Relaxed structures from a DFT study of these cases:
- rutile TiO2 with 2 Sc for Ti and 2 Sb for Ti in 8 formula units; lowest arrangement found, stress-free
- anatase TiO2 with 2 Sc for Ti and 2 Sb for Ti in 8 formula units; lowest arrangement found, stress-free
- α-PbO2-type TiO2 with 2 Sc for Ti and 2 Sb for Ti in 8 formula units; lowest arrangement found, stress-free

They can include metastable forms, forms that only their symmetry keeps from distorting, and reference structures, such as a clean host or a free molecule. Many lattices were held, and may come from another functional. Learned potentials proposed many of the starting structures, and made any amorphous part.

A crystal, started in the rutile structure (ScTi2SbO8), loosely relaxed in PBEsol with the lattice free:
{"group": "Cm", "cell": {"a": 13.952, "b": 6.56, "c": 6.649, "beta": 118.37}, "sites": [["O", "2a", 0.1215, 0.5, 0.8142], ["O", "2a", 0.1227, 0.5, 0.4289], ["O", "2a", 0.1246, 0, 0.9413], ["O", "2a", 0.1264, 0, 0.3141], ["O", "2a", 0.3714, 0, 0.1851], ["O", "2a", 0.3714, 0, 0.5577], ["O", "2a", 0.376, 0.5, 0.679], ["O", "2a", 0.3778, 0.5, 0.0701], ["O", "4b", 0.0073, 0.2989, 0.0083], ["O", "4b", 0.2483, 0.2033, 0.7501], ["O", "4b", 0.2508, 0.3038, 0.2485], ["O", "4b", 0.4883, 0.3007, 0.488], ["Sb", "2a", 0.1273, 0.5, 0.1275], ["Sb", "2a", 0.2509, 0.5, 0.7503], ["Sc", "2a", 0.1221, 0, 0.6251], ["Sc", "2a", 0.3735, 0, 0.8718], ["Ti", "2a", 0.0088, 0, 0.0258], ["Ti", "2a", 0.2448, 0, 0.2333], ["Ti", "2a", 0.3824, 0.5, 0.3929], ["Ti", "2a", 0.481, 0, 0.4852]]}

A crystal, started in the rutile structure (ScTi2SbO8), loosely relaxed in PBEsol with the lattice free:
{"group": "Imm2", "cell": {"a": 6.601, "b": 6.604, "c": 12.26}, "sites": [["O", "4c", 0.186, 0.5, 0.2516], ["O", "4c", 0.1953, 0.5, 0.0062], ["O", "4c", 0.1981, 0.5, 0.4924], ["O", "4c", 0.1988, 0.5, 0.7611], ["O", "4d", 0, 0.1914, 0.6162], ["O", "4d", 0, 0.1943, 0.1309], ["O", "4d", 0, 0.1964, 0.3752], ["O", "4d", 0, 0.1971, 0.8823], ["Sb", "2a", 0, 0, 0.0068], ["Sb", "2b", 0, 0.5, 0.8832], ["Sc", "2a", 0, 0, 0.7455], ["Sc", "2b", 0, 0.5, 0.6263], ["Ti", "2a", 0, 0, 0.2679], ["Ti", "2a", 0, 0, 0.5087], ["Ti", "2b", 0, 0.5, 0.1379], ["Ti", "2b", 0, 0.5, 0.3756]]}

A crystal, started in the rutile structure (ScTi2SbO8), loosely relaxed in PBEsol with the lattice free:
{"group": "Imm2", "cell": {"a": 6.564, "b": 6.641, "c": 12.269}, "sites": [["O", "4c", 0.1963, 0.5, 0.7452], ["O", "4c", 0.1994, 0.5, 0.5075], ["O", "4c", 0.201, 0.5, 0.9887], ["O", "4c", 0.2034, 0.5, 0.2476], ["O", "4d", 0, 0.1855, 0.3705], ["O", "4d", 0, 0.1862, 0.1247], ["O", "4d", 0, 0.1932, 0.8738], ["O", "4d", 0, 0.195, 0.6186], ["Sb", "2a", 0, 0, 0.7446], ["Sb", "2b", 0, 0.5, 0.8686], ["Sc", "2b", 0, 0.5, 0.1224], ["Sc", "2b", 0, 0.5, 0.3736], ["Ti", "2a", 0, 0, 0.0149], ["Ti", "2a", 0, 0, 0.2512], ["Ti", "2a", 0, 0, 0.4871], ["Ti", "2b", 0, 0.5, 0.6133]]}

A crystal, started in the rutile structure (ScTi2SbO8), loosely relaxed in PBEsol with the lattice free:
{"group": "Cm", "cell": {"a": 13.946, "b": 6.527, "c": 6.662, "beta": 118.42}, "sites": [["O", "2a", 0.1234, 0, 0.936], ["O", "2a", 0.1242, 0, 0.3113], ["O", "2a", 0.1257, 0.5, 0.811], ["O", "2a", 0.1271, 0.5, 0.4421], ["O", "2a", 0.3756, 0, 0.1801], ["O", "2a", 0.3756, 0.5, 0.6847], ["O", "2a", 0.3761, 0.5, 0.0674], ["O", "2a", 0.3768, 0, 0.5728], ["O", "4b", 0.2542, 0.2021, 0.7543], ["O", "4b", 0.258, 0.3031, 0.2577], ["O", "4b", 0.4904, 0.2985, 0.4888], ["O", "4b", 0.4945, 0.2006, 0.9949], ["Sb", "2a", 0.2506, 0, 0.2517], ["Sb", "2a", 0.3742, 0, 0.8759], ["Sc", "2a", 0.1197, 0, 0.6172], ["Sc", "2a", 0.1285, 0.5, 0.1275], ["Ti", "2a", 0.0142, 0.5, 0.5199], ["Ti", "2a", 0.2546, 0.5, 0.7406], ["Ti", "2a", 0.3803, 0.5, 0.3577], ["Ti", "2a", 0.4941, 0.5, 0.9842]]}

A crystal, started in the rutile structure (ScTi2SbO8), loosely relaxed in PBEsol with the lattice free:
{"group": "Cm", "cell": {"a": 13.917, "b": 6.6, "c": 6.607, "beta": 118.24}, "sites": [["O", "2a", 0.0072, 0.5, 0.8086], ["O", "2a", 0.0079, 0.5, 0.2114], ["O", "2a", 0.2397, 0, 0.9344], ["O", "2a", 0.2399, 0, 0.5518], ["O", "2a", 0.2477, 0.5, 0.0586], ["O", "2a", 0.2489, 0.5, 0.4472], ["O", "2a", 0.499, 0.5, 0.6955], ["O", "2a", 0.4992, 0.5, 0.3096], ["O", "4b", 0.1153, 0.2005, 0.1186], ["O", "4b", 0.1265, 0.308, 0.6292], ["O", "4b", 0.3701, 0.3115, 0.8745], ["O", "4b", 0.3834, 0.1964, 0.386], ["Sb", "2a", 0.3729, 0.5, 0.3762], ["Sb", "2a", 0.4954, 0.5, 0.999], ["Sc", "2a", 0.2489, 0, 0.2525], ["Sc", "2a", 0.3734, 0, 0.8758], ["Ti", "2a", 0.0033, 0.5, 0.4969], ["Ti", "2a", 0.1136, 0.5, 0.1069], ["Ti", "2a", 0.1357, 0, 0.6396], ["Ti", "2a", 0.2416, 0.5, 0.7391]]}

A crystal, started in the rutile structure (ScTi2SbO8), relaxed in PBEsol with the lattice free:
{"group": "C2/m", "cell": {"a": 13.918, "b": 6.51, "c": 6.702, "beta": 118.58}, "sites": [["O", "4i", 0.0004, 0, 0.8118], ["O", "4i", 0.0012, 0.5, 0.6854], ["O", "4i", 0.2474, 0.5, 0.551], ["O", "4i", 0.249, 0.5, 0.9482], ["O", "8j", 0.1316, 0.3027, 0.1332], ["O", "8j", 0.1327, 0.2002, 0.6319], ["Sb", "4i", 0.1304, 0, 0.1313], ["Sc", "2b", 0, 0.5, 0], ["Sc", "2c", 0, 0, 0.5], ["Ti", "4i", 0.1188, 0.5, 0.5993], ["Ti", "4i", 0.2442, 0, 0.7571]]}

A crystal, started in the rutile structure (ScTi2SbO8), relaxed in r2SCAN+rVV10 with the lattice free:
{"group": "C2/m", "cell": {"a": 13.92, "b": 6.5, "c": 6.676, "beta": 118.5}, "sites": [["O", "4i", 0.0003, 0, 0.8127], ["O", "4i", 0.0006, 0.5, 0.6851], ["O", "4i", 0.2484, 0.5, 0.5516], ["O", "4i", 0.2496, 0.5, 0.9485], ["O", "8j", 0.1315, 0.3014, 0.1327], ["O", "8j", 0.1328, 0.2006, 0.6322], ["Sb", "4i", 0.1302, 0, 0.1309], ["Sc", "2b", 0, 0.5, 0], ["Sc", "2c", 0, 0, 0.5], ["Ti", "4i", 0.1191, 0.5, 0.6041], ["Ti", "4i", 0.2447, 0, 0.7542]]}

A crystal, started in the rutile structure (ScTi2SbO8), relaxed in LDA with the lattice free:
{"group": "C2/m", "cell": {"a": 13.807, "b": 6.463, "c": 6.624, "beta": 118.55}, "sites": [["O", "4i", 0.0003, 0, 0.8114], ["O", "4i", 0.0013, 0.5, 0.6862], ["O", "4i", 0.2473, 0.5, 0.5493], ["O", "4i", 0.2481, 0.5, 0.947], ["O", "8j", 0.1315, 0.3025, 0.1329], ["O", "8j", 0.1327, 0.2006, 0.6318], ["Sb", "4i", 0.1307, 0, 0.1313], ["Sc", "2b", 0, 0.5, 0], ["Sc", "2c", 0, 0, 0.5], ["Ti", "4i", 0.1187, 0.5, 0.6052], ["Ti", "4i", 0.2447, 0, 0.7529]]}

A crystal, started in the columbite structure (ScTi2SbO8), loosely relaxed in PBEsol with the lattice free:
{"group": "P-1", "cell": {"a": 5.021, "b": 7.225, "c": 7.303, "alpha": 100.31, "beta": 91.2, "gamma": 90.7}, "sites": [["O", "2i", 0.0466, 0.6962, 0.5959], ["O", "2i", 0.0817, 0.9206, 0.3016], ["O", "2i", 0.0892, 0.4242, 0.8133], ["O", "2i", 0.0895, 0.1898, 0.0676], ["O", "2i", 0.401, 0.1839, 0.5766], ["O", "2i", 0.4143, 0.9314, 0.809], ["O", "2i", 0.4236, 0.6934, 0.0821], ["O", "2i", 0.4456, 0.4035, 0.3105], ["Sb", "2i", 0.2428, 0.6802, 0.8387], ["Sc", "2i", 0.2548, 0.6553, 0.3454], ["Ti", "2i", 0.2417, 0.1748, 0.8318], ["Ti", "2i", 0.2618, 0.1517, 0.3416]]}

A crystal, started in the columbite structure (ScTi2SbO8), loosely relaxed in PBEsol with the lattice free:
{"group": "C2", "cell": {"a": 9.309, "b": 11.15, "c": 5.019, "beta": 91.43}, "sites": [["O", "4c", 0.1115, 0.5608, 0.8275], ["O", "4c", 0.1123, 0.9463, 0.3294], ["O", "4c", 0.1182, 0.0566, 0.8459], ["O", "4c", 0.1206, 0.448, 0.3408], ["O", "4c", 0.1283, 0.8131, 0.8397], ["O", "4c", 0.1302, 0.6912, 0.3354], ["O", "4c", 0.1431, 0.2985, 0.8049], ["O", "4c", 0.1459, 0.202, 0.2948], ["Sb", "4c", 0.2411, 0.8309, 0.5082], ["Sc", "2a", 0, 0.4047, 0], ["Sc", "2b", 0, 0.0961, 0.5], ["Ti", "2a", 0, 0.9199, 0], ["Ti", "2b", 0, 0.5762, 0.5], ["Ti", "4c", 0.2454, 0.6561, 0.0118]]}

A crystal, started in the columbite structure (16 O, 2 Sb, 2 Sc and 4 Ti atoms), loosely relaxed in PBEsol with the lattice free:
24
Lattice="0.0856 -0.026 5.0177 4.6774 5.5629 0.05 -4.6557 5.545 -0.108" pbc="T T T"
O -1.36 2.222 0.174
O -1.077 4.9 0.441
O -1.161 7.635 0.406
O 3.642 4.911 0.503
Ti -2.252 3.713 1.173
Ti 0.118 6.45 1.217
Sc -0.052 1.195 1.332
Ti 2.388 3.785 1.343
O -3.524 4.884 2.027
O 1.151 4.899 2.022
O 1.277 7.596 2.076
O 1.416 2.235 2.299
O -1.232 3.198 2.652
O -0.976 6.095 2.877
O -1.13 8.927 2.883
O 3.609 6.106 3.044
Sc 0.037 4.426 3.743
Ti 2.308 7.355 3.746
Sb 0.13 10.222 3.739
Sb -2.135 7.369 3.765
O -3.468 6.138 4.559
O 1.159 6.154 4.606
O 1.352 8.934 4.56
O 1.454 3.273 4.823

A crystal, started in the columbite structure (ScTi2SbO8), relaxed in PBEsol with the lattice free:
{"group": "C2/c", "cell": {"a": 9.334, "b": 11.017, "c": 5.017, "beta": 92.88}, "sites": [["O", "8f", 0.116, 0.1955, 0.5906], ["O", "8f", 0.118, 0.3062, 0.087], ["O", "8f", 0.1324, 0.058, 0.0939], ["O", "8f", 0.1413, 0.4581, 0.5168], ["Sb", "4e", 0, 0.175, 0.25], ["Sc", "4e", 0, 0.3686, 0.75], ["Ti", "8f", 0.2425, 0.085, 0.7625]]}

A crystal, started in the columbite structure (ScTi2SbO8), loosely relaxed in r2SCAN+rVV10 with the lattice free:
{"group": "C2/c", "cell": {"a": 9.322, "b": 10.998, "c": 5.016, "beta": 92.93}, "sites": [["O", "8f", 0.1158, 0.1957, 0.589], ["O", "8f", 0.1183, 0.3055, 0.0877], ["O", "8f", 0.1314, 0.0585, 0.0953], ["O", "8f", 0.1412, 0.4588, 0.5143], ["Sb", "4e", 0, 0.1754, 0.25], ["Sc", "4e", 0, 0.3693, 0.75], ["Ti", "8f", 0.2419, 0.0853, 0.7637]]}

A crystal, started in the columbite structure (ScTi2SbO8), loosely relaxed in LDA with the lattice free:
{"group": "C2/c", "cell": {"a": 9.278, "b": 10.877, "c": 4.967, "beta": 93.5}, "sites": [["O", "8f", 0.117, 0.1973, 0.5923], ["O", "8f", 0.1179, 0.3054, 0.0837], ["O", "8f", 0.1321, 0.0575, 0.0973], ["O", "8f", 0.1384, 0.4617, 0.502], ["Sb", "4e", 0, 0.1759, 0.25], ["Sc", "4e", 0, 0.3764, 0.75], ["Ti", "8f", 0.2414, 0.086, 0.7696]]}
